Relaxed point defects in SnGe2Si (I-42d)

Each is one defect in a periodic cell, named by the atoms that it adds and removes. Nearby atoms may have rearranged, and its site needn't be the most stable one. Unless it was free, the lattice is the bulk crystal's, which may come from another functional.

One interstitial Ga atom (GaGe24Si12Sn12, charge +1), relaxed in r2SCAN:
49
Lattice="2.9184 -8.7551 -5.7875 2.9184 8.7551 -5.7875 8.7551 -2.9184 5.7875" pbc="T T T"
Sn 5.924 -2.819 -8.542
Ge 4.519 1.161 -7.338
Ge 4.34 -4.568 -7.179
Ge 7.433 -1.21 -7.139
Sn 3.048 2.787 -5.92
Si 5.85 -5.843 -5.802
Sn 2.901 -2.902 -5.753
Si 5.887 -0.012 -5.774
Si 11.655 -0.008 -5.78
Sn 8.809 -2.941 -5.743
Ge 4.59 -7.296 -4.358
Ge 7.081 -4.362 -4.341
Ge 12.944 -4.367 -4.329
Ge 4.57 -1.44 -4.339
Ge 10.414 -1.448 -4.297
Ge 7.1 1.483 -4.33
Ge 4.561 4.379 -4.345
Si 5.866 -8.737 -2.914
Sn 2.958 -5.82 -2.937
Sn 8.713 -5.799 -2.868
Si 5.82 -2.909 -2.906
Si 11.674 -2.93 -2.896
Sn 2.919 0.011 -2.895
Sn 8.729 -0.009 -2.896
Si 5.822 2.93 -2.918
Ge 1.461 -1.659 -1.462
Ge 7.277 -1.657 -1.451
Ge 10.232 1.627 -1.488
Ge 4.381 1.669 -1.463
Ge 7.275 4.21 -1.492
Ge 10.174 -10.069 -1.401
Ge 7.296 -7.491 -1.436
Ge 4.384 -4.188 -1.445
Ge 10.219 -4.181 -1.437
Sn 5.837 -5.84 -0.002
Si 2.908 -2.928 -0.022
Si 8.735 -2.928 -0.031
Sn 0.023 -0.018 -0.001
Sn 5.798 -0.018 -0.036
Si 8.721 2.93 -0.046
Ge 7.484 -4.376 1.435
Ge 4.168 -1.468 1.436
Ge 10.012 -1.484 1.428
Ga 10.218 1.439 1.438
Ge 7.374 1.479 1.444
Ge 10.008 -7.309 1.45
Si 8.76 -5.831 2.864
Sn 5.835 -2.912 2.863
Si 8.68 -0.03 2.916
